Relaxed point defects in Ba3TaAs3O (Pnma)

Each is one defect in a periodic cell, named by the atoms that it adds and removes. Nearby atoms may have rearranged, and its site needn't be the most stable one. Unless it was free, the lattice is the bulk crystal's, which may come from another functional.

Ag in place of one Ba atom (AgAs24Ba23O8Ta8, charge -1), loosely relaxed in r2SCAN+rVV10:
64
Lattice="6.7468 -11.1126 0 -6.7468 -11.1126 0 0 0 -13.4978" pbc="T T T"
Ta 2.293 -13.734 -12.881
O -2.599 -13.894 -12.776
Ta -4.459 -13.835 -12.841
O 4.163 -13.792 -12.777
As 1.664 -11.546 -11.936
As 1.542 -4.866 -11.872
As 1.542 -15.8 -11.826
As -5.082 -11.667 -11.837
Ba -1.639 -11.625 -11.758
Ba 5.107 -11.505 -11.78
Ba 1.5 -8.258 -11.791
As 4.87 -8.286 -11.767
Ba -1.718 -16.18 -11.743
As -1.898 -8.316 -11.672
Ba -1.82 -4.99 -11.695
Ag -4.254 -9.285 -10.995
As 1.551 -19.526 -8.636
Ba 1.632 -16.253 -8.551
Ba 1.67 -11.68 -8.567
Ba 4.946 -8.372 -8.581
Ba -5.074 -11.694 -8.496
Ba -1.849 -8.353 -8.479
As 1.554 -8.368 -8.547
Ba 1.653 -5.088 -8.506
As -1.785 -16.099 -8.357
As -1.748 -11.766 -8.37
As 4.988 -11.781 -8.379
As -1.791 -4.989 -8.323
O 0.772 -13.954 -7.483
Ta -1.09 -13.935 -7.389
Ta -1.104 -2.823 -7.367
O 0.76 -2.839 -7.444
Ta 1.114 -19.51 -6.202
O -0.753 -19.494 -6.103
Ta 1.099 -8.369 -6.131
O -0.764 -8.365 -6.02
As 1.768 -10.554 -5.199
As -4.984 -10.536 -5.152
As 1.776 -17.375 -5.13
As 1.778 -6.211 -5.135
Ba -1.633 -17.239 -4.993
Ba 1.839 -13.966 -5.017
Ba -4.916 -13.912 -4.979
As -1.554 -13.931 -4.973
Ba -1.668 -10.638 -4.99
Ba 5.088 -10.622 -5.014
As -1.555 -2.807 -4.95
Ba -1.671 -6.113 -4.931
As -4.934 -13.811 -1.76
As 1.819 -13.829 -1.807
Ba 1.699 -10.54 -1.827
Ba 1.709 -5.987 -1.76
Ba -1.541 -13.862 -1.746
Ba -5.102 -10.514 -1.662
As 5.09 -10.456 -1.658
Ba -1.548 -2.733 -1.734
As -1.665 -17.211 -1.631
Ba 1.638 -17.142 -1.552
As -1.61 -10.468 -1.606
As -1.593 -6.12 -1.532
O -4.12 -8.287 -0.885
O 2.562 -8.273 -0.772
Ta 4.429 -8.284 -0.658
Ta -2.311 -8.306 -0.625

Ag in place of one Ba atom (AgAs24Ba23O8Ta8, charge +1), loosely relaxed in r2SCAN+rVV10:
64
Lattice="6.7468 -11.1126 0 -6.7468 -11.1126 0 0 0 -13.4978" pbc="T T T"
Ta 2.294 -13.807 -13.022
Ta -4.446 -13.837 -12.899
O 4.15 -13.831 -12.801
O -2.588 -13.849 -12.739
As 1.507 -15.951 -12.127
As 1.539 -11.669 -12.053
As -5.162 -11.663 -11.964
As 1.531 -4.856 -11.915
Ba 1.484 -19.32 -11.781
Ba 1.47 -8.28 -11.818
Ba 5.015 -11.569 -11.75
Ba -1.747 -11.549 -11.726
As -1.881 -8.265 -11.685
As 4.867 -8.285 -11.674
Ba -1.718 -16.096 -11.617
Ba -1.854 -4.965 -11.596
Ba 1.656 -11.707 -8.672
Ba -5.122 -11.618 -8.589
As 1.499 -8.368 -8.596
As 1.513 -19.381 -8.538
Ba -1.899 -8.288 -8.457
Ba 1.644 -5.08 -8.542
As 4.976 -11.781 -8.369
Ba 4.831 -8.41 -8.445
As -1.761 -16.157 -8.275
As -1.823 -11.808 -8.35
As -1.791 -4.946 -8.265
Ag 0.606 -16.993 -7.667
O 0.795 -13.799 -7.497
O 0.831 -2.78 -7.502
Ta -1.021 -13.937 -7.374
Ta -1.034 -2.808 -7.358
Ta 1.105 -8.384 -6.176
Ta 1.077 -19.512 -6.126
O -0.783 -19.531 -5.988
O -0.756 -8.38 -6.036
Ba 1.999 -14.01 -5.234
As -4.922 -10.54 -5.186
As 1.816 -10.547 -5.238
As 1.808 -6.244 -5.155
As 1.787 -17.362 -5.143
Ba -4.79 -13.937 -5.063
As -1.426 -13.954 -4.951
Ba -1.592 -10.669 -5.003
Ba 5.111 -10.673 -4.961
Ba -1.593 -6.101 -4.963
Ba -1.661 -17.247 -4.896
As -1.416 -2.821 -4.933
As 1.956 -13.82 -1.947
Ba 1.759 -10.524 -1.888
Ba 1.764 -17.119 -1.818
As -4.798 -13.846 -1.831
Ba -4.988 -10.557 -1.8
Ba 1.752 -6.009 -1.767
Ba -1.41 -13.85 -1.685
Ba -1.41 -2.747 -1.708
As -1.543 -17.242 -1.555
As -1.565 -10.42 -1.609
As 5.191 -10.425 -1.601
As -1.567 -6.122 -1.583
O -4.137 -8.275 -0.737
O 2.623 -8.284 -0.744
Ta -2.276 -8.274 -0.611
Ta 4.482 -8.285 -0.601

Ag in place of one Ba atom (AgAs24Ba23O8Ta8, atomic moments summing to 0.5 μB), relaxed in r2SCAN+rVV10:
64
Lattice="6.7468 -11.1126 0 -6.7468 -11.1126 0 0 0 -13.4978" pbc="T T T"
Ta 2.295 -13.798 -13.005
Ta -4.447 -13.824 -12.891
O -2.587 -13.836 -12.756
O 4.155 -13.82 -12.812
As 1.539 -15.939 -12.078
As -5.143 -11.643 -11.953
As 1.574 -11.644 -12.037
As 1.556 -4.847 -11.9
Ba 5.038 -11.562 -11.764
Ba 1.499 -8.271 -11.794
Ba 1.514 -19.308 -11.748
Ba -1.729 -11.539 -11.749
As -1.852 -8.254 -11.692
As 4.897 -8.281 -11.688
Ba -1.708 -16.09 -11.638
Ba -1.823 -4.953 -11.612
Ba 1.66 -11.725 -8.654
Ba -5.12 -11.636 -8.578
As 1.505 -8.389 -8.583
As 1.514 -19.407 -8.522
Ba 4.845 -8.422 -8.46
Ba -1.885 -8.296 -8.472
Ba 1.645 -5.105 -8.525
As -1.81 -11.822 -8.368
As 4.98 -11.792 -8.386
As -1.771 -16.178 -8.293
As -1.784 -4.97 -8.276
Ag 0.599 -17.005 -7.64
O 0.787 -13.833 -7.496
O 0.826 -2.799 -7.498
Ta -1.033 -13.964 -7.389
Ta -1.042 -2.827 -7.375
Ta 1.098 -8.404 -6.162
Ta 1.071 -19.528 -6.109
O -0.791 -19.55 -5.989
O -0.765 -8.402 -6.038
Ba 1.968 -14.029 -5.212
As -4.939 -10.567 -5.181
As 1.797 -10.576 -5.235
As 1.762 -17.384 -5.1
Ba -4.816 -13.952 -5.051
As 1.783 -6.258 -5.139
As -1.453 -13.975 -4.962
Ba -1.609 -10.692 -5.018
Ba 5.091 -10.7 -4.99
Ba -1.618 -6.119 -4.976
Ba -1.68 -17.267 -4.902
As -1.434 -2.843 -4.945
As 1.928 -13.811 -1.933
Ba 1.744 -10.514 -1.878
Ba 1.741 -17.106 -1.781
As -4.833 -13.835 -1.822
Ba -4.997 -10.545 -1.789
Ba -1.443 -13.837 -1.714
Ba 1.73 -5.998 -1.748
Ba -1.442 -2.743 -1.736
As -1.579 -10.409 -1.629
As 5.177 -10.417 -1.621
As -1.588 -6.108 -1.587
As -1.575 -17.212 -1.55
O -4.139 -8.267 -0.72
O 2.621 -8.274 -0.736
Ta -2.277 -8.266 -0.618
Ta 4.483 -8.272 -0.613

Zr in place of one Ta atom (As48Ba48O16Ta15Zr, charge -1), relaxed in r2SCAN+rVV10:
128
Lattice="13.4936 11.1126 0 13.4936 -11.1126 0 0 11.1126 -13.4978" pbc="T T T"
Ta 9.022 8.333 -12.88
Ta 15.766 8.335 -12.878
Ta 22.516 8.337 -12.88
Ta 15.766 19.445 -12.879
O 4.138 8.334 -12.778
O 10.886 8.332 -12.777
O 17.631 8.335 -12.777
O 10.886 19.451 -12.777
As 8.345 6.172 -11.906
As 15.091 6.179 -11.905
As 21.84 6.175 -11.906
As 1.598 10.489 -11.902
As 8.344 10.494 -11.907
As 15.09 10.498 -11.9
As 21.836 10.498 -11.906
As 15.09 17.28 -11.904
Ba 15.005 2.777 -11.778
Ba 8.264 13.89 -11.765
Ba 15.008 13.889 -11.787
Ba 21.762 13.891 -11.771
As 11.638 2.78 -11.707
As 18.415 2.776 -11.721
Ba 5.028 6.064 -11.725
Ba 11.778 6.061 -11.716
Ba 18.518 6.065 -11.721
Ba 5.024 10.602 -11.719
Ba 11.774 10.605 -11.721
Ba 18.52 10.603 -11.722
Ba 25.271 10.61 -11.716
As 11.644 13.891 -11.69
As 18.396 13.89 -11.695
Ba 11.775 17.178 -11.721
As 8.281 2.78 -8.551
As 15.054 2.779 -8.619
As 15.024 13.89 -8.566
Ba 15.146 -0.496 -8.496
Ba 11.678 2.779 -8.453
Ba 18.371 2.778 -8.499
As 21.772 2.78 -8.547
Ba 1.651 6.062 -8.532
Ba 8.405 6.057 -8.528
Ba 15.145 6.052 -8.498
Ba 21.888 6.063 -8.527
Ba 8.396 10.605 -8.526
Ba 15.146 10.605 -8.529
Ba 21.899 10.612 -8.527
Ba 11.634 13.891 -8.48
Ba 18.384 13.891 -8.478
As 18.471 6.187 -8.354
As 4.978 10.481 -8.352
As 11.706 -0.636 -8.346
As 4.971 6.163 -8.349
As 11.704 6.191 -8.343
As 25.204 6.155 -8.348
As 11.712 10.514 -8.35
As 18.464 10.505 -8.346
O 14.245 -2.794 -7.477
O 7.517 8.327 -7.48
O 14.244 8.349 -7.477
O 21.011 8.34 -7.48
Ta 12.383 -2.795 -7.371
Ta 5.653 8.325 -7.376
Ta 19.147 8.343 -7.377
Ta 12.383 8.351 -7.371
Ta 7.85 2.778 -6.131
Zr 14.622 2.78 -6.069
Ta 21.317 2.778 -6.13
Ta 14.59 13.891 -6.143
O 5.985 2.779 -6.03
O 12.677 2.779 -6.001
O 19.454 2.779 -6.031
O 12.726 13.892 -6.035
As 8.517 0.613 -5.16
As 22.014 0.62 -5.164
As 1.781 4.924 -5.156
As 8.517 4.942 -5.156
As 22.014 4.936 -5.162
As 15.271 11.746 -5.154
As 15.275 0.468 -5.097
As 15.273 5.091 -5.095
Ba 8.599 -2.779 -5.026
As 11.942 -2.803 -4.953
Ba 15.343 -2.795 -5.022
Ba 5.092 0.511 -4.982
Ba 11.851 0.509 -4.974
Ba 18.561 0.493 -4.978
Ba 5.093 5.045 -4.979
Ba 11.852 5.048 -4.97
Ba 25.328 5.041 -4.976
Ba 18.561 5.063 -4.977
As 5.227 8.319 -4.956
Ba 8.6 8.334 -5.026
As 18.72 8.346 -4.957
As 11.943 8.361 -4.954
Ba 15.342 8.352 -5.022
Ba 11.833 11.629 -4.977
Ba 15.21 -6.068 -1.777
As 8.586 -2.778 -1.802
As 15.332 -2.792 -1.795
Ba 1.718 0.51 -1.777
Ba 8.47 0.507 -1.784
Ba 15.219 0.499 -1.793
Ba 21.959 0.509 -1.79
Ba 8.468 5.05 -1.781
Ba 21.957 5.048 -1.788
Ba 15.218 5.056 -1.791
As 8.586 8.336 -1.802
As 15.333 8.347 -1.796
Ba 5.222 -2.781 -1.736
Ba 11.974 -2.779 -1.735
Ba 18.716 -2.775 -1.736
Ba 11.975 8.336 -1.735
As 11.891 -6.171 -1.598
As 5.156 0.611 -1.607
As 11.89 0.616 -1.577
As 18.659 0.615 -1.583
As 25.387 0.616 -1.598
As 5.151 4.946 -1.603
As 11.891 4.943 -1.572
As 18.655 4.94 -1.582
O 16.114 -8.336 -0.74
O 9.349 2.778 -0.72
O 16.109 2.777 -0.731
O 22.841 2.778 -0.731
Ta 11.212 -8.334 -0.626
Ta 4.484 2.777 -0.637
Ta 11.213 2.779 -0.611
Ta 17.971 2.777 -0.62

Sn in place of one Ta atom (As24Ba24O8SnTa7, charge -1), loosely relaxed in r2SCAN+rVV10:
64
Lattice="6.7468 -11.1126 0 -6.7468 -11.1126 0 0 0 -13.4978" pbc="T T T"
Ta -4.468 -13.907 -12.879
Ta 2.279 -13.876 -12.878
O -2.603 -13.901 -12.786
O 4.144 -13.878 -12.785
As 1.603 -16.032 -11.89
As -5.147 -11.753 -11.893
As 1.599 -11.711 -11.907
As 1.6 -4.959 -11.906
Ba 1.54 -8.336 -11.756
Ba 1.53 -19.45 -11.748
Ba -1.71 -16.165 -11.721
Ba -1.721 -11.629 -11.735
Ba 5.038 -11.614 -11.721
As -1.816 -8.332 -11.715
As 4.912 -8.333 -11.708
Ba -1.721 -5.036 -11.734
As 1.56 -19.448 -8.648
Ba 1.651 -16.2 -8.454
Ba -5.094 -11.584 -8.455
Ba 1.659 -11.623 -8.521
Ba -1.85 -8.333 -8.504
As 1.553 -8.337 -8.541
Ba 1.657 -5.049 -8.52
As -1.787 -16.037 -8.367
As -1.766 -11.713 -8.377
As 4.969 -11.743 -8.367
Ba 4.958 -8.332 -8.438
As -1.773 -4.955 -8.378
O 0.753 -13.877 -7.476
O 0.753 -2.795 -7.476
Ta -1.109 -13.878 -7.385
Ta -1.109 -2.792 -7.385
Sn 1.185 -19.449 -6.092
Ta 1.086 -8.336 -6.126
O -0.899 -19.446 -6.025
O -0.78 -8.334 -6.038
As 1.768 -17.153 -5.081
As -4.979 -10.633 -5.081
As 1.767 -10.496 -5.148
As 1.771 -6.177 -5.148
Ba -1.615 -17.214 -4.992
Ba -4.921 -13.902 -5.02
As -1.568 -13.872 -4.972
Ba 1.827 -13.885 -5.02
Ba -1.668 -10.608 -4.988
Ba 5.13 -10.567 -4.991
Ba -1.668 -6.057 -4.989
As -1.57 -2.793 -4.972
Ba 1.716 -17.176 -1.751
As -4.919 -13.9 -1.796
Ba -1.532 -13.897 -1.756
As 1.829 -13.882 -1.796
Ba -5.033 -10.607 -1.75
Ba 1.726 -10.597 -1.785
Ba 1.728 -6.072 -1.785
Ba -1.533 -2.766 -1.756
As -1.597 -17.276 -1.581
As -1.588 -10.502 -1.598
As 5.149 -10.503 -1.582
As -1.588 -6.164 -1.595
O -4.127 -8.335 -0.723
O 2.605 -8.334 -0.725
Ta -2.265 -8.334 -0.63
Ta 4.47 -8.334 -0.622

Si in place of one As atom (As23Ba24O8SiTa8, charge +1, atomic moments summing to 0.7 μB), loosely relaxed in r2SCAN+rVV10:
64
Lattice="6.7468 -11.1126 0 -6.7468 -11.1126 0 0 0 -13.4978" pbc="T T T"
Ta -4.477 -13.895 -12.886
Ta 2.332 -13.784 -12.922
O -2.618 -13.899 -12.772
O 4.178 -13.872 -12.772
Si 1.551 -16.008 -11.943
As -5.155 -11.745 -11.899
As 1.575 -11.724 -11.877
As 1.595 -4.952 -11.914
Ba 1.489 -19.532 -11.775
Ba 1.504 -8.319 -11.766
Ba -1.824 -16.187 -11.698
Ba -1.756 -11.614 -11.72
Ba 5.058 -11.609 -11.683
As -1.869 -8.312 -11.69
As 4.884 -8.348 -11.685
Ba -1.638 -5.035 -11.718
As 1.526 -19.464 -8.554
As 1.53 -8.336 -8.552
Ba -5.091 -11.633 -8.508
Ba 1.655 -11.61 -8.491
Ba -1.854 -8.334 -8.473
Ba 4.882 -8.339 -8.465
Ba 1.641 -5.056 -8.506
Ba 1.638 -16.198 -8.449
As -1.775 -16.061 -8.35
As -1.77 -11.726 -8.353
As -1.807 -4.932 -8.378
As 4.968 -11.721 -8.33
O 0.764 -13.896 -7.476
O 0.753 -2.787 -7.474
Ta -1.098 -13.89 -7.377
Ta -1.108 -2.78 -7.376
Ta 1.1 -19.455 -6.134
Ta 1.104 -8.336 -6.131
O -0.76 -19.447 -6.022
O -0.757 -8.337 -6.024
As 1.788 -17.275 -5.184
As -4.965 -10.499 -5.152
As 1.786 -10.505 -5.16
As 1.786 -6.175 -5.154
Ba -1.658 -17.183 -4.97
Ba -4.892 -13.899 -5.026
As -1.529 -13.896 -4.957
Ba 1.864 -13.881 -5.047
Ba -1.646 -10.607 -4.979
Ba 5.103 -10.603 -4.972
Ba -1.631 -6.061 -4.991
As -1.539 -2.777 -4.955
Ba 1.742 -17.254 -1.901
As -4.907 -13.895 -1.804
As 1.814 -13.923 -1.789
Ba -5.024 -10.613 -1.784
Ba 1.723 -10.569 -1.823
Ba 1.734 -6.07 -1.79
Ba -1.48 -2.777 -1.754
Ba -1.552 -13.888 -1.743
As -1.553 -17.281 -1.556
As -1.585 -10.494 -1.58
As 5.147 -10.511 -1.575
As -1.606 -6.158 -1.579
O -4.146 -8.341 -0.73
O 2.613 -8.335 -0.727
Ta -2.282 -8.332 -0.615
Ta 4.476 -8.341 -0.609

Si in place of one As atom (As47Ba48O16SiTa16, charge -1), relaxed in r2SCAN+rVV10:
128
Lattice="13.4936 11.1126 0 13.4936 -11.1126 0 0 11.1126 -13.4978" pbc="T T T"
Ta 9.025 8.333 -12.879
Ta 15.768 8.343 -12.884
Ta 22.518 8.337 -12.879
Ta 15.768 19.438 -12.883
O 4.139 8.332 -12.779
O 10.889 8.331 -12.773
O 17.633 8.337 -12.78
O 10.888 19.452 -12.773
As 8.347 6.172 -11.906
As 15.087 6.188 -11.913
As 21.839 6.176 -11.906
As 1.595 10.48 -11.908
As 8.343 10.494 -11.907
As 15.092 10.504 -11.903
As 21.838 10.498 -11.906
As 15.093 17.274 -11.907
Ba 8.27 13.891 -11.759
Ba 15.016 13.89 -11.775
Ba 21.77 13.89 -11.766
As 11.646 2.778 -11.706
Ba 15.017 2.778 -11.742
As 18.42 2.777 -11.715
Ba 5.029 6.064 -11.725
Ba 11.781 6.058 -11.709
Ba 18.512 6.064 -11.716
Ba 5.018 10.605 -11.714
Ba 11.776 10.604 -11.718
Ba 18.522 10.603 -11.722
Ba 25.274 10.611 -11.708
As 11.653 13.892 -11.693
As 18.404 13.889 -11.696
Ba 11.777 17.179 -11.718
As 15.031 13.889 -8.554
Ba 15.145 -0.487 -8.496
As 8.282 2.779 -8.545
Ba 11.693 2.779 -8.454
Si 15.036 2.778 -8.499
Ba 18.374 2.778 -8.488
As 21.785 2.779 -8.543
Ba 15.144 6.042 -8.498
Ba 1.655 6.067 -8.527
Ba 8.406 6.054 -8.525
Ba 21.893 6.067 -8.527
Ba 8.401 10.601 -8.525
Ba 15.15 10.599 -8.523
Ba 21.899 10.614 -8.524
Ba 11.644 13.891 -8.477
Ba 18.39 13.891 -8.474
As 18.476 6.19 -8.352
As 4.984 10.476 -8.351
As 11.697 -0.642 -8.34
As 4.973 6.163 -8.347
As 11.698 6.198 -8.338
As 25.21 6.152 -8.343
As 11.719 10.516 -8.343
As 18.465 10.504 -8.344
O 14.248 -2.79 -7.472
O 7.52 8.324 -7.475
O 14.249 8.344 -7.471
O 21.013 8.342 -7.475
Ta 12.386 -2.794 -7.368
Ta 5.656 8.325 -7.372
Ta 12.386 8.35 -7.367
Ta 19.148 8.342 -7.372
Ta 7.851 2.778 -6.126
Ta 14.605 2.779 -6.109
Ta 21.336 2.779 -6.127
Ta 14.598 13.89 -6.133
O 5.986 2.778 -6.024
O 12.727 2.779 -6.007
O 19.474 2.779 -6.026
O 12.734 13.891 -6.028
As 8.524 0.614 -5.155
As 22.022 0.615 -5.163
As 1.784 4.933 -5.154
As 8.523 4.941 -5.151
As 22.021 4.94 -5.158
As 15.274 11.735 -5.152
As 15.262 0.565 -5.143
As 15.262 4.993 -5.142
Ba 8.604 -2.778 -5.024
Ba 15.346 -2.767 -5.025
Ba 5.091 0.507 -4.977
Ba 11.858 0.516 -4.98
Ba 18.559 0.509 -4.996
Ba 5.094 5.049 -4.974
Ba 11.859 5.041 -4.976
Ba 18.56 5.047 -4.994
Ba 25.337 5.045 -4.972
As 5.222 8.331 -4.952
Ba 8.605 8.332 -5.024
Ba 15.346 8.323 -5.024
As 18.715 8.335 -4.952
Ba 11.843 11.625 -4.973
As 11.955 -2.79 -4.946
As 11.956 8.347 -4.945
Ba 15.211 -6.066 -1.769
As 8.589 -2.777 -1.801
As 15.337 -2.778 -1.806
Ba 1.718 0.508 -1.77
Ba 8.468 0.509 -1.782
Ba 15.212 0.513 -1.794
Ba 21.958 0.51 -1.789
Ba 8.467 5.049 -1.779
Ba 15.21 5.042 -1.792
Ba 21.956 5.046 -1.785
As 8.59 8.336 -1.801
As 15.337 8.333 -1.805
Ba 5.225 -2.781 -1.735
Ba 11.979 -2.778 -1.73
Ba 18.719 -2.775 -1.735
Ba 11.979 8.336 -1.73
As 11.89 -6.169 -1.596
As 5.15 0.61 -1.602
As 11.891 0.618 -1.586
As 18.648 0.618 -1.599
As 25.386 0.614 -1.597
As 5.148 4.945 -1.599
As 11.891 4.943 -1.58
As 18.643 4.938 -1.599
O 16.11 -8.336 -0.726
O 9.351 2.779 -0.718
O 16.108 2.777 -0.725
O 22.845 2.778 -0.729
Ta 11.217 -8.334 -0.623
Ta 4.48 2.777 -0.629
Ta 11.215 2.779 -0.613
Ta 17.971 2.777 -0.62

Si in place of one As atom (As47Ba48O16SiTa16, atomic moments summing to 0.4 μB), relaxed in r2SCAN+rVV10:
128
Lattice="13.4936 11.1126 0 13.4936 -11.1126 0 0 11.1126 -13.4978" pbc="T T T"
Ta 9.022 8.334 -12.882
Ta 15.771 8.333 -12.881
Ta 22.516 8.337 -12.881
Ta 15.771 19.449 -12.88
O 4.141 8.335 -12.78
O 10.886 8.333 -12.779
O 17.635 8.334 -12.78
O 10.886 19.45 -12.779
As 8.348 6.172 -11.906
As 15.093 6.169 -11.914
As 21.841 6.175 -11.905
As 1.599 10.497 -11.906
As 8.347 10.497 -11.908
As 15.095 10.495 -11.907
As 21.839 10.498 -11.906
As 15.097 17.282 -11.915
Ba 15.021 2.777 -11.777
Ba 8.282 13.891 -11.77
Ba 15.02 13.889 -11.773
Ba 21.766 13.891 -11.768
As 11.653 2.778 -11.691
As 18.416 2.777 -11.717
Ba 5.032 6.064 -11.725
Ba 11.775 6.062 -11.72
Ba 18.523 6.062 -11.728
Ba 5.029 10.607 -11.725
Ba 11.776 10.603 -11.723
Ba 18.525 10.604 -11.723
Ba 25.267 10.608 -11.719
As 11.659 13.891 -11.702
As 18.406 13.889 -11.703
Ba 11.778 17.18 -11.723
As 15.032 13.889 -8.552
Ba 15.137 -0.51 -8.539
As 8.277 2.779 -8.549
Si 15.08 2.778 -8.459
Ba 18.446 2.779 -8.499
As 21.803 2.78 -8.543
Ba 1.657 6.063 -8.533
Ba 8.397 6.063 -8.531
Ba 15.136 6.065 -8.544
Ba 21.899 6.068 -8.53
Ba 8.406 10.601 -8.529
Ba 15.151 10.603 -8.529
Ba 21.892 10.604 -8.529
Ba 11.652 13.891 -8.482
Ba 18.387 13.891 -8.482
Ba 11.639 2.778 -8.444
As 18.456 6.177 -8.351
As 11.713 -0.621 -8.344
As 4.97 6.169 -8.345
As 11.71 6.175 -8.341
As 25.212 6.169 -8.343
As 4.964 10.491 -8.347
As 11.721 10.498 -8.345
As 18.462 10.499 -8.342
O 14.261 -2.776 -7.478
O 7.509 8.333 -7.477
O 14.26 8.329 -7.479
O 21.002 8.333 -7.477
Ta 12.396 -2.781 -7.373
Ta 5.645 8.332 -7.375
Ta 12.395 8.335 -7.372
Ta 19.138 8.335 -7.374
Ta 7.841 2.778 -6.131
Ta 21.361 2.779 -6.124
Ta 14.598 13.889 -6.132
O 5.978 2.778 -6.03
O 12.7 2.777 -5.983
Ta 14.575 2.777 -6.036
O 19.498 2.779 -6.031
O 12.735 13.891 -6.029
As 8.517 0.614 -5.166
As 15.261 0.586 -5.153
As 22.025 0.612 -5.156
As 1.785 4.937 -5.162
As 8.517 4.94 -5.16
As 22.024 4.945 -5.152
As 15.26 4.97 -5.157
As 15.273 11.728 -5.16
Ba 8.6 -2.781 -5.026
As 11.962 -2.788 -4.954
Ba 15.348 -2.796 -5.023
Ba 5.093 0.506 -4.979
Ba 11.823 0.498 -4.972
Ba 18.585 0.514 -4.993
Ba 5.096 5.049 -4.974
Ba 18.586 5.043 -4.991
Ba 25.338 5.045 -4.972
Ba 11.824 5.056 -4.968
As 5.217 8.335 -4.954
Ba 8.599 8.336 -5.026
As 11.962 8.343 -4.953
As 18.71 8.331 -4.953
Ba 15.349 8.35 -5.024
Ba 11.843 11.623 -4.975
Ba 15.217 -6.069 -1.783
As 8.588 -2.779 -1.805
As 15.336 -2.784 -1.801
Ba 1.724 0.51 -1.784
Ba 8.471 0.507 -1.783
Ba 15.218 0.499 -1.776
Ba 21.965 0.511 -1.782
Ba 21.962 5.046 -1.779
Ba 8.468 5.051 -1.778
Ba 15.22 5.055 -1.777
As 8.588 8.338 -1.803
As 15.335 8.34 -1.801
Ba 5.228 -2.781 -1.736
Ba 11.974 -2.781 -1.733
Ba 18.721 -2.774 -1.736
Ba 11.974 8.338 -1.732
As 11.9 -6.174 -1.592
As 5.157 0.614 -1.607
As 11.899 0.616 -1.596
As 18.649 0.618 -1.607
As 25.394 0.619 -1.592
As 5.152 4.944 -1.6
As 11.901 4.944 -1.591
As 18.645 4.939 -1.603
O 16.111 -8.336 -0.732
O 9.36 2.779 -0.726
O 16.107 2.777 -0.728
O 22.852 2.778 -0.72
Ta 11.222 -8.334 -0.614
Ta 4.481 2.777 -0.634
Ta 11.223 2.779 -0.624
Ta 17.971 2.777 -0.627

V in place of one Ta atom (As24Ba24O8Ta7V, charge +2, atomic moments summing to 0.8 μB), relaxed in r2SCAN+rVV10:
64
Lattice="6.7468 -11.1126 0 -6.7468 -11.1126 0 0 0 -13.4978" pbc="T T T"
Ta -4.484 -13.881 -12.893
Ta 2.264 -13.901 -12.891
O -2.624 -13.883 -12.773
O 4.124 -13.897 -12.772
As 1.581 -16.068 -11.917
As -5.168 -11.718 -11.914
As 1.58 -11.733 -11.925
As 1.578 -4.938 -11.931
Ba 1.513 -19.45 -11.755
Ba 1.507 -8.337 -11.782
Ba -1.739 -16.147 -11.714
Ba -1.732 -11.63 -11.701
Ba 5.01 -11.633 -11.713
As -1.845 -8.336 -11.683
As 4.911 -8.333 -11.69
Ba -1.734 -5.039 -11.701
Ba 1.637 -16.129 -8.575
Ba -5.111 -11.653 -8.574
Ba 1.642 -11.637 -8.554
Ba 1.643 -5.035 -8.555
As 1.528 -8.336 -8.54
As 1.507 -19.448 -8.435
Ba -1.858 -8.332 -8.44
Ba 4.871 -8.332 -8.444
As -1.783 -16.054 -8.333
As -1.801 -11.723 -8.315
As 4.965 -11.723 -8.331
As -1.8 -4.944 -8.32
O 0.76 -13.893 -7.476
O 0.761 -2.777 -7.477
Ta -1.103 -13.89 -7.357
Ta -1.103 -2.778 -7.358
V 1.02 -19.448 -6.159
Ta 1.112 -8.336 -6.129
O -0.726 -19.447 -6.035
O -0.748 -8.334 -6.005
As 1.794 -17.437 -5.237
As 1.81 -10.502 -5.175
As -4.953 -10.347 -5.239
As 1.809 -6.17 -5.173
Ba -1.626 -17.205 -4.968
Ba -4.869 -13.889 -5.036
Ba 1.879 -13.896 -5.035
Ba -1.605 -10.609 -4.958
Ba 5.123 -10.577 -4.968
Ba -1.606 -6.059 -4.958
As -1.518 -13.908 -4.939
As -1.515 -2.763 -4.94
Ba 1.718 -17.181 -1.764
As -4.9 -13.878 -1.816
As 1.851 -13.9 -1.815
Ba -5.029 -10.6 -1.764
Ba 1.728 -10.605 -1.781
Ba 1.729 -6.064 -1.781
Ba -1.506 -13.888 -1.714
Ba -1.506 -2.776 -1.714
As -1.591 -17.288 -1.596
As -1.599 -10.491 -1.592
As 5.158 -10.49 -1.597
As -1.602 -6.175 -1.589
O -4.146 -8.335 -0.71
O 2.616 -8.335 -0.724
Ta -2.283 -8.334 -0.603
Ta 4.476 -8.334 -0.61
